Relaxed structures: amorphous SiO2/HfO2 with an oxide layer of 75% W and 25% Th

Each slab has the added oxide between SiO2 below and HfO2 above. Learned potentials melted, quenched and relaxed it. DFT then relaxed only its middle, for up to 12 steps.

A slab (Hf24O118Si24Th2W6), relaxed in r2SCAN:
174
Lattice="10.5 0 0 0 10.5 0 0 0 30" pbc="T T F"
O 7.79 6.24 5.01
O 10.41 6.859 5
O 4.939 6.402 5.062
O 6.233 4.165 5.235
O 9.533 4.225 5.341
O 2.525 7.428 5.385
O 0.733 9.463 5.372
O 2.498 0.951 5.55
O 7.831 2.153 5.632
Si 6.339 5.727 5.565
Si 9.263 5.832 5.593
O 10.414 1.648 5.657
Si 0.988 7.881 5.721
O 5.089 1.95 5.794
Si 1.001 0.464 5.998
Si 6.422 2.822 6.103
Si 9.294 2.764 6.066
Si 3.802 6.824 6.177
Si 3.625 1.691 6.462
O 2.949 3.075 6.949
O 4.55 7.909 7.142
O 3.467 5.588 7.211
O 6.349 5.993 7.172
O 9.305 6.053 7.217
O 0.857 7.606 7.323
O 0.977 0.293 7.604
O 1.061 4.887 7.56
O 7.126 8.416 7.647
O 3.947 0.714 7.695
O 9.174 3.035 7.69
O 6.599 3.22 7.69
Si 2.572 4.368 7.823
Si 5.906 7.375 7.877
Si 0.24 6.236 7.953
O 9.079 9.995 8.336
O 6.504 0.295 8.44
Si 7.905 3.385 8.667
Si 7.565 9.588 8.666
Si 4.986 0.605 8.897
Si 0.045 10.282 8.928
O 2.874 4.272 9.416
O 5.564 7.312 9.442
O 7.866 4.825 9.524
O 0.456 6.338 9.516
O 5.04 1.949 9.78
O 8.123 2.261 9.799
O 4.399 9.898 9.784
O 0.231 8.897 9.915
O 10.495 0.989 9.987
O 7.485 8.925 10.168
Si 0.078 7.435 10.62
Si 9.465 2.029 10.729
Si 6.316 7.923 10.745
O 10.229 3.404 11.042
Si 3.16 4.657 10.98
Si 7.95 5.511 11.006
O 3.455 6.282 11.146
O 9.277 6.546 11.231
Si 4.941 2.176 11.379
O 6.808 6.554 11.444
Si 4.234 9.787 11.388
O 4.32 3.655 11.517
O 2.91 8.928 11.7
O 5.461 8.789 11.816
O 1.063 7.203 11.909
O 4.2 0.811 11.964
O 1.973 4.427 12.019
O 8.799 1.454 12.087
Si 2.712 7.374 12.113
O 6.339 2.24 12.151
O 8.056 4.389 12.18
Th 0.037 4.77 12.799
W 7.817 2.69 13.257
O 3.134 7.199 13.646
O 9.446 3.124 13.93
O 7.629 0.986 14.403
O 6.759 3.449 14.505
O 3.826 4.637 14.523
O 9.25 5.777 14.683
O 1.322 5.772 14.841
O 4.584 1.224 15.251
W 3.601 6.333 15.279
O 5.23 6.786 15.367
O 2.247 10.102 15.381
Th 4.874 3.352 15.945
Si 3.279 0.685 15.995
W 10.423 5.874 15.98
W 7.814 1.005 16.19
O 2.467 2.112 16.285
O 0.127 7.74 16.259
O 9.391 1.741 16.429
O 0.273 4.086 16.449
O 2.871 7.536 16.522
O 6.707 2.118 16.93
Hf 1.562 8.983 16.863
O 3.557 5.114 16.984
O 7.612 9.975 17.141
Hf 0.725 2.248 17.25
O 8.692 5.767 17.31
O 3.674 0.013 17.453
O 0.423 0.086 17.527
O 6.009 5.152 17.519
O 0.708 6.038 18.055
W 7.481 5.344 18.546
O 4.774 3.09 18.762
O 1.69 1.617 18.95
O 10.256 3.385 18.87
O 7.805 3.648 18.92
Hf 4.184 4.968 18.881
O 5.558 8.779 19.087
O 2.082 9.137 19.119
O 9.403 8.875 19.201
Hf 7.47 9.729 19.188
O 2.199 4.309 19.429
O 7.495 7.189 19.421
Hf 4.151 10.242 19.355
W 0.454 5.026 19.462
O 8.808 0.834 19.623
Hf 0.293 10.433 19.583
O 6.038 0.682 19.677
O 5.923 5.479 20.021
O 9.146 5.535 20.011
O 3.703 6.674 20.012
Hf 5.508 2.484 20.564
Hf 9.172 2.583 20.587
Hf 5.66 7.434 20.588
O 3.745 1.196 20.689
Hf 2.162 2.526 20.685
O 0.745 6.473 20.698
Hf 9.232 7.537 20.665
Hf 2.239 7.86 20.71
O 0.399 1.313 21.035
O 3.966 8.941 21.142
O 7.352 3.175 21.248
O 3.933 3.707 21.185
O 0.391 3.813 21.203
O 7.446 8.809 21.155
O 0.42 8.952 21.177
O 2.161 2.458 22.81
O 5.659 2.457 22.809
O 9.16 2.458 22.811
O 2.158 7.708 22.811
O 5.66 7.708 22.813
O 9.16 7.708 22.813
O 2.163 4.983 23.003
O 5.66 4.982 23.006
O 9.161 4.981 23.009
O 2.161 10.233 23.006
O 5.662 10.232 23.005
O 9.16 10.232 23.01
Hf 0.412 3.869 23.294
Hf 3.911 3.869 23.294
Hf 7.409 3.869 23.294
Hf 0.411 9.118 23.297
Hf 3.91 9.12 23.295
Hf 7.41 9.119 23.299
Hf 2.162 1.205 24.393
Hf 5.661 1.204 24.393
Hf 9.16 1.204 24.395
Hf 2.162 6.453 24.393
Hf 5.66 6.454 24.395
Hf 9.162 6.453 24.395
O 0.411 0.056 24.82
O 3.912 0.057 24.819
O 7.41 0.056 24.824
O 0.411 2.495 24.764
O 3.91 2.497 24.766
O 7.406 2.496 24.765
O 0.414 5.304 24.819
O 3.911 5.306 24.822
O 7.409 5.307 24.819
O 0.411 7.743 24.768
O 3.907 7.747 24.765
O 7.41 7.746 24.77

A slab (Hf24O118Si24Th2W6), relaxed in r2SCAN:
174
Lattice="10.5 0 0 0 10.5 0 0 0 30" pbc="T T F"
O 7.074 5.351 5.079
O 8.519 3.264 5.15
O 4.987 6.878 5.239
O 9.658 9.838 5.271
O 0.181 1.954 5.418
O 0.359 4.674 5.431
O 10.15 7.222 5.442
O 5.812 2.971 5.517
O 2.232 6.563 5.509
O 7.643 7.976 5.52
O 3.707 4.437 5.554
Si 7.146 3.866 5.748
Si 6.57 6.749 5.729
Si 9.993 3.36 5.842
Si 3.713 6.039 5.902
Si 9.18 8.419 5.946
Si 0.732 6.16 6.011
Si 0.029 0.477 6.07
O 3.584 1.677 6.162
Si 4.358 3.107 6.251
O 1.559 10.446 6.279
Si 2.772 0.63 7.121
O 6.54 6.491 7.318
O 7.267 3.893 7.372
O 9.779 0.637 7.515
O 9.819 3.483 7.453
O 3.912 6.239 7.506
O 0.684 6.24 7.64
O 9.44 8.628 7.565
O 3.672 9.899 7.722
O 4.418 3.445 7.821
O 2.139 1.494 8.349
Si 8.556 4.02 8.327
Si 5.299 6.483 8.33
Si 9.726 9.904 8.591
O 8.817 5.601 8.65
Si 10.338 6.062 8.982
O 5.123 7.965 8.96
Si 3.978 9.096 9.126
Si 4.556 3.903 9.34
O 5.392 5.305 9.431
O 0.597 10.161 9.466
O 8.493 9.845 9.583
Si 1.247 1.164 9.709
O 8.249 3.222 9.675
O 2.615 8.45 9.707
O 3.035 4.08 9.833
O 0.479 4.819 9.797
O 0.139 7.384 9.892
O 10.489 2.101 10.074
O 5.258 2.785 10.26
O 4.551 10.095 10.27
Si 1.841 4.757 10.649
Si 1.575 7.666 10.649
Si 9.121 2.54 10.858
O 2.272 6.256 11.027
O 2.162 1.319 11.069
Si 8.284 10.105 11.16
O 8.339 1.199 11.37
O 6.857 9.439 11.472
Si 5.383 10.048 11.65
Si 5.301 2.583 11.873
O 1.537 3.835 11.926
O 1.261 8.334 12.074
O 9.399 9.402 12.072
O 5.587 1.03 12.232
Si 2.32 2.465 12.24
O 9.256 3.465 12.152
O 3.841 2.861 12.492
O 6.334 3.58 12.548
O 4.629 9.139 12.787
Si 0.084 8.876 13.019
O 1.746 1.995 13.681
O 7.677 6.387 13.849
O 0.804 10.076 13.833
Th 7.945 4.025 13.895
O 9.981 7.884 14.147
O 9.118 0.941 14.303
O 7.349 8.917 14.278
W 0.385 1.17 14.643
W 4.698 8.858 14.639
O 10.232 3.171 15.02
W 8.305 7.562 15.021
O 5.264 7.242 15.132
O 7.051 2.248 15.199
O 3.082 8.925 15.152
Hf 7.533 0.258 15.428
O 5.506 10.221 15.514
O 9.416 5.701 15.618
O 6.791 4.702 15.85
O 0.788 0.877 16.259
O 8.763 9.299 16.304
W 10.261 4.286 16.444
O 1.292 5.556 16.355
O 7.465 7.17 16.63
Hf 5.712 6.011 16.878
O 3.651 6.451 16.916
Hf 6.922 2.98 17.113
O 7.633 0.952 17.306
O 8.785 3.776 17.362
O 5.104 3.901 17.423
O 0.924 3.428 17.56
O 1.211 8.086 17.572
W 2.055 6.503 17.691
O 5.203 8.281 17.946
Th 8.369 9.541 18.506
O 0.547 5.741 18.882
O 6.041 5.705 18.913
O 10.393 0.081 19.075
O 2.989 5.218 19.11
O 6.047 10.493 19.11
O 3.118 2.654 19.204
O 6.573 2.738 19.242
O 2.966 7.753 19.191
O 3.282 10.169 19.3
Hf 4.79 3.863 19.419
Hf 1.331 3.729 19.535
W 4.843 9.066 19.456
O 9.829 8.102 19.645
Hf 1.263 9.052 19.552
O 9.952 3.012 19.858
O 6.947 8.279 19.913
Hf 3.157 1.268 20.724
Hf 6.416 1.272 20.67
Hf 10.232 1.301 20.704
Hf 10.226 6.431 20.66
Hf 6.542 6.519 20.671
Hf 3.054 6.486 20.774
O 8.312 0.453 20.946
O 4.741 7.782 20.863
O 4.811 2.475 21.037
O 1.5 2.365 21.074
O 8.359 5.674 21.076
O 1.358 7.672 21.065
O 1.365 5.121 21.212
O 4.816 5.216 21.152
O 1.402 10.38 21.172
O 4.881 10.415 21.244
O 3.103 1.149 22.853
O 6.608 1.146 22.853
O 10.106 1.149 22.856
O 3.103 6.4 22.855
O 6.608 6.396 22.85
O 10.109 6.397 22.85
O 3.107 3.87 23.05
O 6.606 3.869 23.043
O 6.607 9.118 23.046
O 10.106 9.12 23.047
O 10.107 3.869 23.052
O 3.106 9.122 23.052
Hf 1.357 4.986 23.339
Hf 4.857 4.984 23.334
Hf 8.357 4.984 23.333
Hf 1.355 10.236 23.339
Hf 4.857 10.234 23.335
Hf 8.357 10.236 23.337
Hf 3.106 2.398 24.439
Hf 6.606 2.398 24.436
Hf 10.106 2.398 24.443
Hf 3.105 7.648 24.44
Hf 6.607 7.646 24.436
Hf 10.105 7.647 24.436
O 1.356 1.103 24.814
O 4.856 1.101 24.808
O 8.357 1.103 24.812
O 1.354 6.353 24.813
O 4.858 6.351 24.809
O 8.357 6.353 24.806
O 1.357 3.546 24.866
O 4.857 3.543 24.861
O 8.353 3.546 24.863
O 1.353 8.796 24.864
O 4.857 8.793 24.863
O 8.355 8.794 24.863

A slab (Hf24O118Si24Th2W6), relaxed in r2SCAN:
174
Lattice="10.5 0 0 0 10.5 0 0 0 30" pbc="T T F"
O 1.726 0.815 5.045
O 8.563 4.352 5.099
O 4.494 1.259 5.244
O 8.873 7.211 5.178
O 9.904 9.843 5.166
O 7.326 1.817 5.369
O 9.898 2.016 5.403
O 2.766 3.223 5.426
Si 0.227 0.651 5.707
Si 2.967 1.622 5.737
O 5.592 3.574 5.65
O 6.58 5.995 5.707
Si 8.563 2.838 5.785
Si 8.208 5.837 5.755
Si 5.797 2.002 5.912
O 1.761 5.754 5.931
Si 9.53 8.482 5.994
Si 2.728 4.519 6.38
Si 5.654 4.928 6.516
O 0.451 7.987 6.548
O 4.114 5.325 6.641
Si 1.43 6.865 7.082
O 8.553 8.902 7.207
O 0.432 0.506 7.323
O 2.876 1.287 7.332
O 8.64 5.703 7.326
O 8.455 3.114 7.398
O 5.712 1.647 7.483
O 2.737 7.598 7.712
O 2.188 3.916 7.795
O 6.353 4.644 7.962
Si 7.969 4.474 8.172
Si 1.719 0.686 8.307
O 0.811 6.047 8.334
O 6.681 10.021 8.625
Si 8.082 9.222 8.705
Si 6.04 0.985 8.909
O 2.215 9.784 8.908
Si 1.626 4.827 9.051
Si 2.796 8.318 9.159
O 7.952 7.725 9.297
O 4.366 8.273 9.593
O 1.515 1.532 9.651
O 7.04 1.977 9.717
O 8.066 4.974 9.711
O 9.118 9.999 9.69
O 4.806 0.761 9.939
O 0.537 4.162 9.999
O 2.826 5.348 10.014
Si 7.74 6.481 10.291
O 1.944 7.695 10.4
O 9.356 2.497 10.654
O 6.245 6.797 10.853
Si 4.999 7.81 11.016
Si 7.864 2.159 11.089
Si 1.585 1.085 11.22
Si 0.021 3.427 11.328
Si 2.529 6.398 11.267
Si 9.342 10.201 11.28
Si 4.605 0.315 11.493
O 8.78 6.525 11.507
O 0.378 0.039 11.557
O 2.995 0.435 11.714
O 5.294 9.297 11.75
O 8.124 0.704 11.838
O 3.935 6.972 11.873
O 1.212 2.467 11.963
O 4.281 3.715 11.996
O 7.117 3.109 12.158
O 8.84 8.998 12.228
O 1.655 5.794 12.427
O 9.861 4.196 12.534
O 5.473 1.182 12.574
Si 8.821 7.46 12.8
W 5.473 3.287 13.105
O 7.317 7.546 13.504
O 9.994 7.198 13.789
O 6.02 4.897 13.854
Th 7.064 10.016 13.943
Th 0.416 5.162 14.215
O 9.353 0.225 14.491
O 4.643 2.608 14.587
O 4.671 9.784 14.653
O 4.619 6.973 14.887
O 2.106 3.95 15.04
W 6.683 6.296 15.056
O 9.847 2.944 15.22
O 8.295 5.686 15.162
O 1.575 1.249 15.65
W 10.249 1.305 15.626
O 6.896 0.621 15.736
O 6.609 8.123 15.776
Hf 3.137 2.658 15.918
O 1.303 6.659 15.866
W 4.598 8.487 15.851
O 6.052 5.561 16.58
O 3.05 8.409 16.736
O 3.963 4.155 17.1
O 9.911 8.188 17.236
O 9.665 0.981 17.269
O 4.343 1.491 17.354
W 0.56 6.845 17.434
Hf 6.184 0.632 17.554
O 10.171 5.31 17.552
O 5.173 9.245 17.598
W 5.172 4.881 18.213
O 7.266 1.998 18.513
O 7.807 6.686 18.632
O 2.018 6.94 18.644
O 6.88 4.364 18.667
O 1.967 2.822 18.778
O 4.612 6.453 18.754
O 7.48 10.004 18.796
Hf 3.589 8.445 18.905
O 2.678 10.266 19.014
Hf 8.688 8.322 19.087
Hf 3.519 1.702 19.243
O 9.607 3.129 19.23
Hf 9.088 1.178 19.295
Hf 8.869 5.127 19.377
O 10.166 9.815 19.471
O 4.716 3.594 19.576
O 10.16 6.983 19.583
O 5.341 1.079 19.993
Hf 6.606 2.947 20.31
O 4.91 8.749 20.293
Hf 0.912 3.174 20.485
Hf 1.331 6.382 20.62
Hf 6.398 9.907 20.64
Hf 1.279 10.224 20.554
O 0.031 1.36 20.763
O 10.417 4.911 20.768
O 2.424 4.77 20.948
O 2.229 8.321 20.851
O 7.762 1.284 20.958
O 2.537 1.395 21.013
O 7.738 4.516 20.966
O 7.892 8.539 20.952
O 1.288 3.058 22.642
O 6.538 3.058 22.648
O 1.286 6.559 22.643
O 6.536 6.561 22.648
O 1.286 10.058 22.643
O 6.535 10.059 22.648
O 3.817 3.059 22.841
O 9.065 3.06 22.845
O 3.815 6.559 22.842
O 9.063 6.562 22.846
O 3.814 10.059 22.842
O 9.063 10.06 22.845
Hf 2.703 1.309 23.126
Hf 7.952 1.31 23.133
Hf 2.704 4.807 23.126
Hf 7.953 4.81 23.132
Hf 2.702 8.309 23.126
Hf 7.95 8.31 23.135
Hf 0.041 3.059 24.23
Hf 5.289 3.058 24.232
Hf 0.039 6.559 24.229
Hf 5.286 6.558 24.232
Hf 0.039 10.059 24.229
Hf 5.286 10.058 24.233
O 1.334 1.31 24.597
O 6.583 1.308 24.605
O 1.335 4.807 24.597
O 6.583 4.808 24.602
O 1.334 8.309 24.6
O 6.582 8.309 24.607
O 4.141 1.31 24.655
O 9.394 1.31 24.658
O 4.143 4.809 24.656
O 9.395 4.812 24.657
O 4.141 8.309 24.654
O 9.394 8.311 24.658

A slab (Hf24O118Si24Th2W6), relaxed in r2SCAN:
174
Lattice="10.5 0 0 0 10.5 0 0 0 30" pbc="T T F"
O 9.453 1.031 5.097
O 2.692 1.472 5.11
O 0.976 9.902 5.089
O 3.265 4.152 5.332
O 9.105 8.671 5.296
O 3.424 9.337 5.282
O 4.354 6.725 5.355
O 8.498 3.562 5.479
Si 9.963 10.041 5.609
O 0.69 3.065 5.728
Si 2.359 10.477 5.704
O 5.934 4.643 5.767
O 8.193 6.123 5.823
Si 9.647 2.476 5.892
Si 2.338 2.895 5.86
Si 4.397 5.188 5.97
Si 4.208 8.184 6.102
Si 7.524 4.675 6.207
Si 8.807 7.499 6.429
O 5.645 8.907 6.381
O 9.979 10.101 7.231
O 2.252 0.192 7.336
O 10.143 7.243 7.292
O 2.799 2.696 7.416
O 9.347 2.107 7.455
O 3.961 5.355 7.538
O 3.351 7.867 7.455
O 7.769 8.031 7.536
O 7.481 0.161 7.583
Si 6.704 9.219 7.566
O 7.533 4.379 7.793
Si 9.003 0.622 8.012
Si 2.952 1.328 8.281
Si 3.072 6.487 8.291
O 1.5 6.109 8.424
O 4.458 0.77 8.545
Si 10.477 6.54 8.723
O 5.956 9.128 8.982
O 9.537 5.259 9.128
Si 8.033 4.588 9.32
O 9.586 0.677 9.513
O 1.905 1.288 9.543
O 3.755 6.887 9.731
Si 5.202 10.374 9.675
O 10.473 7.641 9.916
O 7.718 3.14 10.033
O 7.208 5.689 10.242
Si 0.514 0.884 10.316
O 6.312 0.801 10.37
O 4.026 9.631 10.502
Si 3.702 8.071 10.853
Si 7.013 2.089 11.089
O 0.571 9.951 11.125
Si 0.648 8.339 11.22
O 2.199 7.995 11.393
O 0.314 1.947 11.485
O 5.674 2.8 11.774
Si 7.398 5.836 11.851
O 4.776 7.797 12.041
O 8.685 4.884 12.142
O 8.015 1.597 12.214
O 7.8 7.309 12.47
O 10.424 7.751 12.536
O 5.965 5.57 12.63
O 0.921 4.806 12.689
O 3.501 3.595 13.13
Si 4.809 6.619 13.133
Si 4.954 2.857 13.19
O 3.287 6.063 13.153
Th 9.91 1.222 13.345
Si 9.858 4.722 13.29
Si 2.373 4.766 13.418
O 8.885 9.593 13.692
W 8.992 7.845 13.818
O 4.485 1.438 13.914
O 9.624 3.311 13.984
O 1.234 9.967 14.136
O 6.06 3.396 14.3
O 9.484 5.913 14.332
O 1.603 1.986 14.418
O 5.107 7.117 14.661
O 1.958 4.683 14.987
W 3.118 1.643 15.192
O 0.05 7.903 15.243
O 8.193 1.41 15.274
O 7.931 7.705 15.309
W 7.285 2.857 15.601
W 1.424 9.021 15.606
O 2.925 8.018 15.897
O 2.947 0.131 16.048
O 8.321 4.171 16.147
O 3.546 2.99 16.284
W 4.726 7.311 16.494
W 2.078 4.564 16.833
O 3.595 5.745 16.802
O 6.167 6.247 16.938
Th 8.673 6.329 16.907
O 5.417 8.923 16.863
O 6.319 2.497 17.027
O 0.717 5.737 17.095
O 0.673 9.699 17.062
O 1.172 3.028 17.208
O 4.556 7.499 18.618
O 9.79 7.495 18.64
O 7.761 4.977 18.668
O 4.664 0.67 18.76
O 9.931 0.775 18.84
O 2.381 4.601 18.779
O 7.193 7.765 18.814
O 7.17 0.589 18.865
O 1.929 0.705 18.965
O 5.081 4.161 18.987
O 1.844 7.781 18.97
Hf 5.886 9.455 18.99
Hf 5.851 2.262 19.097
O 10.236 4.255 19.061
Hf 0.687 9.55 19.136
Hf 0.625 2.378 19.184
Hf 5.965 5.972 19.172
Hf 0.702 6.045 19.311
Hf 8.546 0.711 20.35
Hf 3.327 0.658 20.374
Hf 3.506 4.216 20.439
Hf 8.673 4.304 20.4
Hf 3.297 7.685 20.377
Hf 8.512 7.741 20.389
O 4.474 9.368 20.464
O 9.693 9.42 20.515
O 4.452 2.379 20.623
O 7.172 2.58 20.644
O 9.661 2.455 20.658
O 4.5 6.008 20.666
O 1.938 2.6 20.76
O 9.741 6.073 20.753
O 7.146 9.445 20.808
O 1.977 5.97 20.885
O 7.161 6.011 20.869
O 1.942 9.495 20.854
O 8.32 0.749 22.504
O 3.069 0.75 22.503
O 3.069 4.244 22.501
O 8.318 4.246 22.506
O 3.067 7.749 22.498
O 8.317 7.747 22.503
O 5.791 0.745 22.692
O 0.541 0.753 22.699
O 0.539 4.248 22.697
O 5.79 4.242 22.697
O 0.539 7.749 22.699
O 5.789 7.743 22.695
Hf 1.659 2.5 22.987
Hf 6.909 2.494 22.985
Hf 1.654 5.998 22.982
Hf 6.905 5.994 22.986
Hf 1.655 9.5 22.985
Hf 6.906 9.495 22.985
Hf 4.323 0.744 24.086
Hf 9.572 0.749 24.09
Hf 4.32 4.242 24.086
Hf 9.571 4.246 24.09
Hf 4.318 7.743 24.083
Hf 9.568 7.747 24.089
O 0.22 2.5 24.515
O 3.028 2.498 24.462
O 5.47 2.49 24.511
O 8.277 2.498 24.462
O 0.216 5.996 24.511
O 3.024 5.999 24.454
O 5.465 5.992 24.51
O 8.273 6 24.461
O 0.216 9.499 24.51
O 3.025 9.495 24.458
O 5.467 9.494 24.508
O 8.275 9.498 24.461

A slab (Hf24O118Si24Th2W6), relaxed in r2SCAN:
174
Lattice="10.5 0 0 0 10.5 0 0 0 31" pbc="T T F"
O 9.097 1.572 5.485
O 8.231 4.339 5.573
O 7.171 6.848 5.575
O 8.261 9.441 5.63
O 0.413 10.182 5.874
Si 9.341 0.075 6.136
O 5.529 4.785 6.245
O 3.192 10.084 6.226
Si 8.939 3.014 6.277
Si 7.1 5.345 6.255
Si 7.196 8.347 6.263
O 5.653 8.899 6.28
O 5.599 0.946 6.459
O 2.897 3.779 6.698
O 10.487 3.394 6.788
Si 4.717 10.113 6.846
Si 1.708 10.411 6.858
O 1.726 1.472 7.296
O 7.702 2.66 7.3
Si 4.393 4.19 7.304
Si 1.526 3.075 7.362
Si 6.295 1.896 7.597
O 9.164 0.213 7.754
O 7.541 5.536 7.815
O 7.702 8.119 7.792
O 5.116 2.912 8
O 1.435 9.415 8.114
O 4.138 5.215 8.537
O 4.487 10.1 8.455
O 6.744 0.899 8.789
Si 7.386 6.855 8.759
O 1.603 3.578 8.895
Si 8.28 0.438 9.074
O 5.848 6.997 9.258
Si 0.43 9.794 9.511
O 3.243 1.649 9.828
O 8.76 1.804 9.842
Si 4.547 6.159 9.776
O 9.249 9.776 9.831
Si 4.026 0.214 9.899
O 0.829 0.867 9.862
O 8.479 6.776 9.944
Si 1.728 2.254 9.974
O 3.295 7.096 10.183
O 0.902 8.5 10.405
O 3.053 9.683 10.596
O 7.063 3.714 10.655
Si 2.433 8.257 10.935
O 5.256 0.25 10.954
Si 8.104 2.536 11.103
O 4.982 5.293 11.087
O 1.314 3.065 11.321
O 10.341 5.438 11.392
Si 9.099 6.51 11.41
Si 5.791 4.022 11.639
O 4.891 2.688 11.717
O 7.259 1.497 12.021
O 9.264 3.135 12.015
Si 0.146 3.948 12.036
Si 5.633 1.282 12.128
O 9.388 7.893 12.213
O 7.904 5.824 12.302
O 2.468 8.078 12.533
O 6.35 4.113 13.198
O 0.494 4.028 13.605
O 5.369 0.988 13.676
O 2.663 5.455 13.707
Si 9.521 8.026 13.838
W 7.187 5.753 14.035
O 5.587 6.443 14.233
O 0.224 7.045 14.252
Hf 2.127 7.296 14.268
O 8.175 7.271 14.438
O 9.697 9.505 14.431
Si 1.84 4.299 14.455
O 2.568 2.903 14.811
Th 6.307 2.381 15.153
O 7.646 4.663 15.389
O 8.245 1.354 15.47
O 4.873 4.323 15.584
O 1.67 8.796 15.818
O 1.445 5.002 15.887
O 3.402 6.966 15.881
Hf 9.723 0.207 16.012
O 1.119 1.126 16.082
Si 2.433 2.079 16.224
W 4.797 5.963 16.28
O 6.107 7.183 16.534
O 3.951 1.646 16.685
O 8.167 9.139 16.82
O 6.614 2.95 17.363
O 2.161 3.22 17.455
O 1.053 6.796 17.461
W 1.453 8.587 17.591
O 9.937 4.577 17.694
O 9.627 1.867 17.775
W 1.192 4.851 17.767
O 10.453 9.65 17.793
O 7.867 6.245 17.858
W 7.224 8.077 17.891
O 4.496 5.448 17.97
Hf 7.879 4.343 18.077
O 5.819 9.162 18.187
O 2.926 9.348 18.21
Th 4.759 2.453 18.81
O 2.072 5.461 19.238
O 8.434 8.343 19.341
W 10.062 2.156 19.422
O 0.803 3.492 19.519
O 6.366 4.404 19.546
O 6.249 7.208 19.649
O 0.964 8.185 19.631
O 0.748 0.707 19.699
O 5.995 0.702 19.656
O 3.49 0.898 19.948
O 8.681 3.418 19.858
O 3.75 7.61 19.868
Hf 4.525 9.535 19.859
Hf 4.69 5.837 20.092
Hf 9.957 9.482 20.107
O 8.905 0.915 20.307
O 3.773 3.809 20.284
Hf 1.965 4.354 21.208
O 8.531 5.925 21.221
Hf 2.166 7.574 21.227
Hf 7.459 7.565 21.221
Hf 7.151 0.52 21.277
Hf 2.045 0.576 21.316
Hf 7.394 4.315 21.324
O 3.195 9.399 21.467
O 3.319 5.903 21.608
O 8.519 9.311 21.568
O 5.917 9.374 21.576
O 6.476 2.416 21.737
O 0.83 5.941 21.736
O 1.094 2.426 21.756
O 6.003 5.825 21.763
O 0.694 9.521 21.758
O 1.985 0.659 23.392
O 7.237 0.666 23.399
O 1.987 4.162 23.393
O 7.238 4.157 23.398
O 1.987 7.66 23.397
O 7.237 7.661 23.398
O 4.709 0.662 23.588
O 9.958 0.66 23.587
O 4.71 4.16 23.591
O 9.96 4.162 23.59
O 4.71 7.66 23.592
O 9.958 7.661 23.591
Hf 0.574 2.411 23.874
Hf 5.827 2.411 23.884
Hf 0.575 5.912 23.879
Hf 5.824 5.91 23.881
Hf 0.575 9.411 23.878
Hf 5.824 9.412 23.879
Hf 3.238 0.659 24.977
Hf 8.49 0.66 24.982
Hf 3.237 4.159 24.98
Hf 8.49 4.16 24.983
Hf 3.239 7.659 24.981
Hf 8.489 7.66 24.982
O 1.944 2.412 25.347
O 4.385 2.408 25.406
O 7.195 2.414 25.361
O 9.638 2.409 25.403
O 1.944 5.911 25.354
O 4.385 5.909 25.406
O 7.195 5.912 25.354
O 9.636 5.91 25.405
O 1.944 9.415 25.352
O 4.385 9.41 25.403
O 7.194 9.414 25.352
O 9.636 9.411 25.405
